Relaxed structures: Fm-3m Pt(100) on Cmcm Fe3Al2Si4(001)

11 cells of Pt(100) on 4 of Fe3Al2Si4(001), with [01-3] along [1-10]; the film is strained by +2.8% and +0.1% in the plane and −2.4% along its normal. The learned potential PET-MAD placed the film on the substrate, for up to three pairs of terminations. DFT then relaxed up to 6 Å on each side of the interface, with the rest of the substrate held and the rest of the film rigid, and the same atoms of each slab alone.

The interface (Al24Fe36Pt66Si48), relaxed in r2SCAN+rVV10:
174
Lattice="-1.8103 6.0519 0 -12.6723 -6.0519 0 0 0 38.4" pbc="T T F"
Al -12.673 0.695 6.752
Al -9.052 0.695 6.752
Al -5.432 0.695 6.752
Al -1.811 0.695 6.752
Fe -12.671 -1.733 6.986
Fe -9.05 -1.733 6.986
Fe -5.43 -1.733 6.986
Fe -3.619 4.319 6.986
Si -10.86 -2.978 7.771
Si -7.239 -2.978 7.771
Si -5.429 3.074 7.771
Si -1.809 3.074 7.771
Si -10.86 -0.576 8.021
Si -7.239 -0.576 8.021
Si -3.619 -0.576 8.021
Si -1.809 5.476 8.021
Fe -12.672 -4.288 8.14
Fe -9.052 -4.288 8.14
Fe -7.241 1.764 8.14
Fe -3.621 1.764 8.14
Fe -12.676 -1.819 9.338
Fe -9.056 -1.819 9.338
Fe -5.435 -1.819 9.338
Fe -3.625 4.233 9.338
Al -12.673 0.679 9.487
Al -9.052 0.679 9.487
Al -5.431 0.679 9.487
Al -1.811 0.679 9.487
Si -12.671 -3.866 10.418
Si -9.051 -3.866 10.418
Si -7.24 2.186 10.418
Si -3.62 2.186 10.418
Si -10.863 -2.174 10.682
Si -7.242 -2.174 10.682
Si -5.432 3.878 10.682
Si -1.811 3.878 10.682
Al -12.672 -0.696 11.648
Al -9.052 -0.696 11.648
Al -5.431 -0.696 11.648
Al -1.81 -0.696 11.648
Fe -10.862 -4.239 11.809
Fe -9.052 1.812 11.809
Fe -5.431 1.812 11.809
Fe -1.81 1.812 11.809
Si -12.672 -5.497 13.046
Si -12.672 -3.131 13.046
Si -9.052 -3.131 13.046
Fe -10.862 -1.78 13.046
Fe -7.241 -1.78 13.046
Si -10.862 0.555 13.046
Si -7.241 0.555 13.046
Si -3.621 0.555 13.046
Si -7.241 2.921 13.046
Si -3.621 2.921 13.046
Fe -5.431 4.272 13.046
Fe -1.81 4.272 13.046
Fe -10.862 -4.239 14.282
Fe -9.052 1.812 14.282
Fe -5.431 1.812 14.282
Fe -1.81 1.812 14.282
Al -12.672 -0.696 14.443
Al -9.052 -0.696 14.443
Al -5.431 -0.696 14.443
Al -1.81 -0.696 14.443
Si -10.858 -2.192 15.374
Si -7.237 -2.184 15.389
Si -5.436 3.856 15.393
Si -1.817 3.859 15.393
Si -12.672 -3.861 15.665
Si -9.045 -3.863 15.662
Si -7.244 2.189 15.687
Si -3.627 2.179 15.669
Al -12.67 0.709 16.62
Al -1.806 0.696 16.63
Fe -9.056 -1.807 16.749
Al -9.046 0.695 16.66
Al -5.448 0.711 16.69
Fe -12.662 -1.813 16.768
Fe -5.425 -1.816 16.794
Fe -3.638 4.231 16.779
Fe -9.06 -4.257 18.043
Si -10.876 -2.918 18.009
Si -7.249 -2.914 17.99
Si -3.633 -0.574 17.967
Si -10.895 -0.54 17.987
Fe -3.598 1.769 18.034
Si -1.787 3.081 18.004
Si -1.796 5.479 17.954
Fe -12.65 -4.279 18.052
Si -7.232 -0.522 18.09
Fe -7.265 1.788 18.103
Si -5.424 3.068 18.148
Fe -9.094 -1.736 19.127
Fe -12.759 -1.797 19.19
Fe -5.425 -1.807 19.23
Fe -3.53 4.23 19.192
Al -1.727 0.586 19.469
Al -12.634 0.679 19.489
Al -9.152 0.64 19.62
Al -5.551 0.517 19.858
Si -3.611 2.199 20.23
Si -9.079 -3.604 20.3
Si -12.656 -3.795 20.367
Si -7.314 -1.743 20.437
Si -7.369 2.371 20.424
Si -10.964 -1.836 20.512
Si -3.464 -1.213 20.453
Si -1.809 4.679 20.716
Pt -12.514 -0.469 21.696
Pt -9.554 -0.641 21.815
Pt -10.762 -3.786 21.868
Pt -1.03 0.458 21.894
Pt -3.804 0.649 21.89
Pt -9.249 2.041 21.866
Pt -3.606 3.748 21.941
Pt -4.611 -2.188 22.122
Pt -6.468 1.128 22.14
Pt -13.541 -2.934 22.328
Pt -7.129 -1.397 22.618
Pt -11.2 0.745 23.841
Pt -9.023 -2.608 24.018
Pt -11.648 -1.937 24.041
Pt -12.131 -4.705 24.07
Pt -2.741 -0.853 24.073
Pt -8.47 0.313 24.138
Pt -2.317 1.846 24.106
Pt -4.988 2.45 24.079
Pt -1.841 4.774 24.114
Pt -5.39 -0.278 24.218
Pt -7.817 2.912 24.256
Pt -10.528 -3.624 26.002
Pt -13.303 -3.034 26.004
Pt -7.259 -1.424 26.007
Pt -10.049 -0.87 25.999
Pt -12.785 -0.293 25.998
Pt -1.11 0.262 26.048
Pt -6.707 1.302 26.044
Pt -9.615 1.881 25.999
Pt -3.406 3.554 26.033
Pt -4.373 -1.976 26.074
Pt -3.873 0.814 26.062
Pt -12.15 -4.711 27.93
Pt -8.859 -2.51 27.93
Pt -11.657 -1.96 27.93
Pt -2.769 -0.86 27.93
Pt -5.567 -0.31 27.93
Pt -8.365 0.24 27.93
Pt -11.163 0.79 27.93
Pt -2.276 1.891 27.93
Pt -5.074 2.441 27.93
Pt -7.871 2.991 27.93
Pt -1.782 4.642 27.93
Pt -10.503 -3.611 29.844
Pt -13.3 -3.06 29.844
Pt -4.413 -1.96 29.844
Pt -7.211 -1.41 29.844
Pt -10.009 -0.86 29.844
Pt -12.807 -0.31 29.844
Pt -1.122 0.241 29.844
Pt -3.92 0.791 29.844
Pt -6.717 1.341 29.844
Pt -9.515 1.891 29.844
Pt -3.426 3.542 29.844
Pt -12.147 -4.709 31.712
Pt -8.856 -2.508 31.712
Pt -11.653 -1.958 31.712
Pt -2.767 -0.858 31.712
Pt -5.564 -0.308 31.712
Pt -8.362 0.243 31.712
Pt -11.16 0.793 31.712
Pt -2.273 1.893 31.712
Pt -5.071 2.443 31.712
Pt -7.868 2.993 31.712
Pt -1.779 4.644 31.712

The strained slab of Fm-3m Pt(100) alone (Pt66), relaxed in r2SCAN+rVV10:
66
Lattice="-1.8103 6.0519 0 -12.6723 -6.0519 0 0 0 23.04" pbc="T T F"
Pt -10.551 -3.559 6.805
Pt -13.348 -3.009 6.805
Pt -4.461 -1.909 6.805
Pt -7.259 -1.358 6.805
Pt -10.056 -0.808 6.805
Pt -12.855 -0.258 6.805
Pt -1.169 0.292 6.805
Pt -3.967 0.842 6.805
Pt -6.765 1.392 6.805
Pt -9.563 1.942 6.805
Pt -3.473 3.593 6.805
Pt -12.196 -4.66 8.669
Pt -8.905 -2.459 8.669
Pt -11.702 -1.909 8.669
Pt -2.815 -0.809 8.669
Pt -5.613 -0.259 8.669
Pt -8.411 0.291 8.669
Pt -11.209 0.842 8.669
Pt -2.322 1.942 8.669
Pt -5.12 2.492 8.669
Pt -7.918 3.042 8.669
Pt -1.828 4.693 8.669
Pt -10.551 -3.561 10.571
Pt -13.349 -3.01 10.571
Pt -4.462 -1.91 10.571
Pt -7.259 -1.36 10.571
Pt -10.057 -0.81 10.571
Pt -12.855 -0.26 10.571
Pt -1.17 0.291 10.571
Pt -3.968 0.841 10.571
Pt -6.766 1.391 10.571
Pt -9.564 1.941 10.571
Pt -3.474 3.591 10.571
Pt -12.197 -4.661 12.476
Pt -8.905 -2.461 12.476
Pt -11.703 -1.911 12.476
Pt -2.816 -0.81 12.476
Pt -5.614 -0.26 12.476
Pt -8.412 0.29 12.476
Pt -11.209 0.84 12.476
Pt -2.322 1.941 12.476
Pt -5.12 2.491 12.476
Pt -7.918 3.041 12.476
Pt -1.829 4.691 12.476
Pt -10.549 -3.561 14.391
Pt -13.347 -3.011 14.391
Pt -4.46 -1.91 14.391
Pt -7.258 -1.36 14.391
Pt -10.055 -0.81 14.391
Pt -12.853 -0.26 14.391
Pt -1.168 0.29 14.391
Pt -3.966 0.841 14.391
Pt -6.764 1.391 14.391
Pt -9.562 1.941 14.391
Pt -3.472 3.591 14.391
Pt -12.194 -4.659 16.259
Pt -8.902 -2.459 16.259
Pt -11.7 -1.908 16.259
Pt -2.813 -0.808 16.259
Pt -5.611 -0.258 16.259
Pt -8.409 0.292 16.259
Pt -11.206 0.843 16.259
Pt -2.319 1.943 16.259
Pt -5.117 2.493 16.259
Pt -7.915 3.043 16.259
Pt -1.826 4.694 16.259

The interface (Al24Fe36Pt66Si48), relaxed in r2SCAN+rVV10:
174
Lattice="-1.8103 6.0519 0 -12.6723 -6.0519 0 0 0 38.4" pbc="T T F"
Si -12.673 -3.809 6.732
Si -9.053 -3.809 6.732
Si -10.865 -1.843 6.722
Si -7.244 -1.843 6.722
Si -7.242 2.243 6.732
Si -3.622 2.243 6.732
Si -5.434 4.209 6.722
Si -1.813 4.209 6.722
Al -12.676 0.643 7.573
Al -9.055 0.643 7.573
Al -5.434 0.643 7.573
Al -1.813 0.643 7.573
Fe -12.673 -1.838 7.938
Fe -9.052 -1.838 7.938
Fe -5.431 -1.838 7.938
Fe -3.621 4.214 7.938
Fe -12.673 -4.294 9.123
Fe -9.053 -4.294 9.123
Si -10.862 -2.978 9.139
Si -7.241 -2.978 9.139
Si -10.864 -0.57 9.097
Si -7.244 -0.57 9.097
Si -3.623 -0.57 9.097
Fe -7.242 1.758 9.123
Fe -3.622 1.758 9.123
Si -5.431 3.074 9.139
Si -1.81 3.074 9.139
Si -1.813 5.482 9.097
Fe -12.674 -1.82 10.359
Fe -9.054 -1.82 10.359
Fe -5.433 -1.82 10.359
Fe -3.623 4.232 10.359
Al -12.673 0.678 10.493
Al -9.053 0.678 10.493
Al -5.432 0.678 10.493
Al -1.811 0.678 10.493
Si -12.671 -3.885 11.472
Si -9.051 -3.885 11.472
Si -7.241 2.167 11.472
Si -3.62 2.167 11.472
Si -10.862 -2.187 11.726
Si -7.241 -2.187 11.726
Si -5.431 3.865 11.726
Si -1.81 3.865 11.726
Al -12.672 -0.696 12.685
Al -9.052 -0.696 12.685
Al -5.431 -0.696 12.685
Al -1.81 -0.696 12.685
Fe -10.862 -4.239 12.845
Fe -9.052 1.812 12.845
Fe -5.431 1.812 12.845
Fe -1.81 1.812 12.845
Si -12.672 -5.497 14.082
Si -12.672 -3.131 14.082
Si -9.052 -3.131 14.082
Fe -10.862 -1.78 14.082
Fe -7.241 -1.78 14.082
Si -10.862 0.555 14.082
Si -7.241 0.555 14.082
Si -3.621 0.555 14.082
Si -7.241 2.921 14.082
Si -3.621 2.921 14.082
Fe -5.431 4.272 14.082
Fe -1.81 4.272 14.082
Fe -10.866 -4.226 15.33
Fe -9.059 1.821 15.31
Fe -5.434 1.807 15.301
Fe -1.799 1.824 15.297
Al -12.668 -0.67 15.528
Al -9.049 -0.662 15.527
Al -5.444 -0.681 15.502
Al -1.81 -0.706 15.476
Si -10.841 -2.191 16.444
Si -7.255 -2.192 16.44
Si -5.45 3.847 16.404
Si -1.808 3.868 16.487
Si -7.248 2.184 16.721
Si -3.603 2.174 16.711
Si -9.047 -3.88 16.776
Si -12.692 -3.833 16.769
Al -1.788 0.67 17.64
Al -5.445 0.693 17.712
Fe -12.619 -1.776 17.795
Fe -9.046 -1.797 17.819
Fe -5.445 -1.801 17.762
Al -12.735 0.727 17.753
Al -8.99 0.717 17.768
Fe -3.683 4.225 17.756
Si -10.834 -0.578 18.905
Si -3.615 -0.604 18.898
Fe -7.22 1.785 19.044
Fe -3.463 1.771 19.007
Si -5.384 2.982 19.045
Si -1.916 5.213 18.989
Fe -12.89 -4.302 19.085
Fe -9.025 -4.264 19.052
Si -7.181 -0.56 19.223
Si -10.893 -3.037 19.324
Si -7.182 -2.978 19.515
Fe -5.229 -1.782 20.058
Fe -12.611 -1.728 20.116
Fe -3.836 4.136 20.138
Fe -8.983 -1.726 20.163
Si -1.818 3.044 20.308
Al -11.338 -5.385 20.51
Al -2.05 0.44 20.552
Al -5.287 0.756 20.603
Pt -10.678 0.035 21.17
Al -8.32 0.863 21.201
Pt -8.091 -3.406 21.806
Pt -10.719 -2.597 21.781
Pt -6.854 -0.955 21.823
Pt -3.543 2.141 21.811
Pt -6.467 2.561 21.782
Pt -3.937 -0.77 22.032
Pt -0.629 1.684 22.008
Pt -3.067 4.915 22.34
Pt -13.148 -1.657 22.421
Pt -10.754 -5.074 22.748
Pt -8.041 1.308 23.717
Pt -5.346 0.822 23.829
Pt -8.459 -1.433 23.927
Pt -5.742 -2.007 24.007
Pt -4.856 3.542 23.998
Pt -11.088 -0.782 24.078
Pt -2.592 0.414 24.1
Pt -8.855 -4.095 24.215
Pt -2.087 3.083 24.169
Pt -11.944 -3.356 24.281
Pt -14.317 -0.111 24.332
Pt -6.896 -0.205 25.917
Pt -7.34 -2.952 26.024
Pt -10.133 -2.389 26.027
Pt -4.194 -0.778 25.974
Pt -9.577 0.315 25.999
Pt -12.459 0.918 26.024
Pt -3.739 1.975 25.998
Pt -6.453 2.487 25.953
Pt -3.262 4.745 26.038
Pt -13.04 -1.774 26.068
Pt -0.918 1.504 26.098
Pt -9.075 -4.033 27.925
Pt -11.873 -3.483 27.925
Pt -5.784 -1.833 27.925
Pt -8.581 -1.282 27.925
Pt -11.379 -0.732 27.925
Pt -14.177 -0.182 27.925
Pt -2.492 0.368 27.925
Pt -5.29 0.918 27.925
Pt -8.088 1.468 27.925
Pt -1.998 3.119 27.925
Pt -4.796 3.669 27.925
Pt -7.427 -2.933 29.84
Pt -10.225 -2.382 29.84
Pt -13.023 -1.832 29.84
Pt -4.136 -0.732 29.84
Pt -6.934 -0.182 29.84
Pt -9.731 0.368 29.84
Pt -12.529 0.919 29.84
Pt -0.844 1.469 29.84
Pt -3.642 2.019 29.84
Pt -6.44 2.569 29.84
Pt -3.148 4.77 29.84
Pt -9.072 -4.031 31.708
Pt -11.87 -3.481 31.708
Pt -5.78 -1.83 31.708
Pt -8.578 -1.28 31.708
Pt -11.376 -0.73 31.708
Pt -14.174 -0.18 31.708
Pt -2.489 0.37 31.708
Pt -5.287 0.92 31.708
Pt -8.085 1.471 31.708
Pt -1.995 3.121 31.708
Pt -4.793 3.671 31.708

The interface (Al24Fe36Pt66Si48), relaxed in r2SCAN+rVV10:
174
Lattice="-1.8103 6.0519 0 -12.6723 -6.0519 0 0 0 40.32" pbc="T T F"
Si -12.655 -3.673 7.425
Si -9.034 -3.673 7.425
Si -7.224 2.379 7.425
Si -3.603 2.379 7.425
Al -12.668 0.679 8.107
Al -9.048 0.679 8.107
Al -5.427 0.679 8.107
Al -1.806 0.679 8.107
Fe -12.672 -1.762 8.569
Fe -9.051 -1.762 8.569
Fe -5.43 -1.762 8.569
Fe -3.62 4.289 8.569
Si -10.863 -2.934 9.533
Si -7.242 -2.934 9.533
Si -5.432 3.118 9.533
Si -1.811 3.118 9.533
Si -10.862 -0.548 9.562
Si -7.242 -0.548 9.562
Si -3.621 -0.548 9.562
Si -1.811 5.504 9.562
Fe -12.675 -4.281 9.698
Fe -9.054 -4.281 9.698
Fe -7.244 1.771 9.698
Fe -3.623 1.771 9.698
Fe -12.674 -1.823 10.939
Fe -9.054 -1.823 10.939
Fe -5.433 -1.823 10.939
Fe -3.623 4.229 10.939
Al -12.674 0.673 11.029
Al -9.053 0.673 11.029
Al -5.432 0.673 11.029
Al -1.812 0.673 11.029
Si -12.672 -3.888 12.014
Si -9.051 -3.888 12.014
Si -7.241 2.164 12.014
Si -3.62 2.164 12.014
Si -10.863 -2.186 12.283
Si -7.242 -2.186 12.283
Si -5.432 3.866 12.283
Si -1.811 3.866 12.283
Al -12.672 -0.696 13.24
Al -9.052 -0.696 13.24
Al -5.431 -0.696 13.24
Al -1.81 -0.696 13.24
Fe -10.862 -4.239 13.401
Fe -9.052 1.812 13.401
Fe -5.431 1.812 13.401
Fe -1.81 1.812 13.401
Si -12.672 -5.497 14.638
Si -12.672 -3.131 14.638
Si -9.052 -3.131 14.638
Fe -10.862 -1.78 14.638
Fe -7.241 -1.78 14.638
Si -10.862 0.555 14.638
Si -7.241 0.555 14.638
Si -3.621 0.555 14.638
Si -7.241 2.921 14.638
Si -3.621 2.921 14.638
Fe -5.431 4.272 14.638
Fe -1.81 4.272 14.638
Fe -10.862 -4.239 15.875
Fe -9.052 1.812 15.875
Fe -5.431 1.812 15.875
Fe -1.81 1.812 15.875
Al -12.672 -0.696 16.035
Al -9.052 -0.696 16.035
Al -5.431 -0.696 16.035
Al -1.81 -0.696 16.035
Si -10.871 -2.206 16.996
Si -7.249 -2.209 16.962
Si -1.796 3.845 16.983
Si -5.425 3.88 16.991
Si -12.69 -3.908 17.307
Si -9.056 -3.866 17.284
Si -7.219 2.187 17.265
Si -3.619 2.199 17.297
Al -12.654 0.659 18.234
Al -9.05 0.723 18.232
Fe -12.665 -1.845 18.346
Fe -5.496 -1.799 18.283
Al -5.379 0.68 18.268
Fe -3.559 4.247 18.331
Fe -9.04 -1.809 18.402
Al -1.88 0.678 18.361
Si -7.256 -0.534 19.53
Si -5.464 3.42 19.547
Fe -9.018 -4.288 19.643
Fe -7.187 1.869 19.611
Fe -12.614 -4.281 19.666
Si -10.799 -2.924 19.703
Si -7.247 -2.909 19.694
Si -10.756 -0.57 19.723
Fe -3.769 1.9 19.697
Si -1.836 5.47 19.656
Si -1.827 3.066 19.784
Si -3.653 -0.317 20.167
Fe -5.498 -1.566 20.616
Fe -12.613 -1.837 20.687
Fe -3.679 4.442 20.708
Fe -9.011 -1.791 20.917
Al -12.682 0.472 20.963
Al -8.753 0.704 21.107
Al -5.691 0.723 21.239
Al -1.661 0.694 21.382
Si -8.999 -4.1 21.933
Si -7.305 2.801 21.923
Si -12.208 -3.664 21.97
Si -3.985 2.727 22.005
Pt -3.826 -1.451 22.694
Pt -6.686 -0.804 23.023
Pt -10.27 -2.599 23.17
Pt -9.551 -0.069 23.212
Pt -7.286 -3.414 23.332
Pt -12.955 -1.918 23.267
Pt -12.32 0.678 23.319
Pt -2.888 4.401 23.285
Pt -3.182 1.137 23.397
Pt -5.823 1.852 23.387
Pt -0.545 1.024 23.529
Pt -5.436 -2.374 25.164
Pt -8.33 -1.734 25.199
Pt -7.731 0.935 25.184
Pt -11.14 -1.127 25.308
Pt -4.937 0.25 25.297
Pt -10.591 1.564 25.327
Pt -1.742 2.717 25.303
Pt -4.477 3.18 25.294
Pt -11.581 -3.837 25.372
Pt -13.9 -0.597 25.402
Pt -2.178 -0.202 25.433
Pt -9.887 -2.831 27.222
Pt -6.65 -0.697 27.183
Pt -9.405 -0.104 27.203
Pt -3.367 1.518 27.22
Pt -6.149 2.049 27.179
Pt -8.899 2.635 27.174
Pt -12.728 -2.281 27.254
Pt -3.87 -1.271 27.256
Pt -12.221 0.477 27.259
Pt -0.563 1.034 27.261
Pt -2.85 4.259 27.283
Pt -11.574 -3.964 29.125
Pt -5.485 -2.314 29.125
Pt -8.283 -1.763 29.125
Pt -11.08 -1.213 29.125
Pt -13.878 -0.663 29.125
Pt -2.193 -0.113 29.125
Pt -4.991 0.437 29.125
Pt -7.789 0.987 29.125
Pt -10.587 1.538 29.125
Pt -1.7 2.638 29.125
Pt -4.497 3.188 29.125
Pt -9.926 -2.864 31.04
Pt -12.724 -2.313 31.04
Pt -3.837 -1.213 31.04
Pt -6.635 -0.663 31.04
Pt -9.433 -0.113 31.04
Pt -12.231 0.438 31.04
Pt -0.546 0.988 31.04
Pt -3.343 1.538 31.04
Pt -6.141 2.088 31.04
Pt -8.939 2.638 31.04
Pt -2.85 4.289 31.04
Pt -11.571 -3.962 32.908
Pt -5.482 -2.312 32.908
Pt -8.28 -1.761 32.908
Pt -11.077 -1.211 32.908
Pt -13.875 -0.661 32.908
Pt -2.19 -0.111 32.908
Pt -4.988 0.439 32.908
Pt -7.786 0.99 32.908
Pt -10.584 1.54 32.908
Pt -1.697 2.64 32.908
Pt -4.494 3.19 32.908
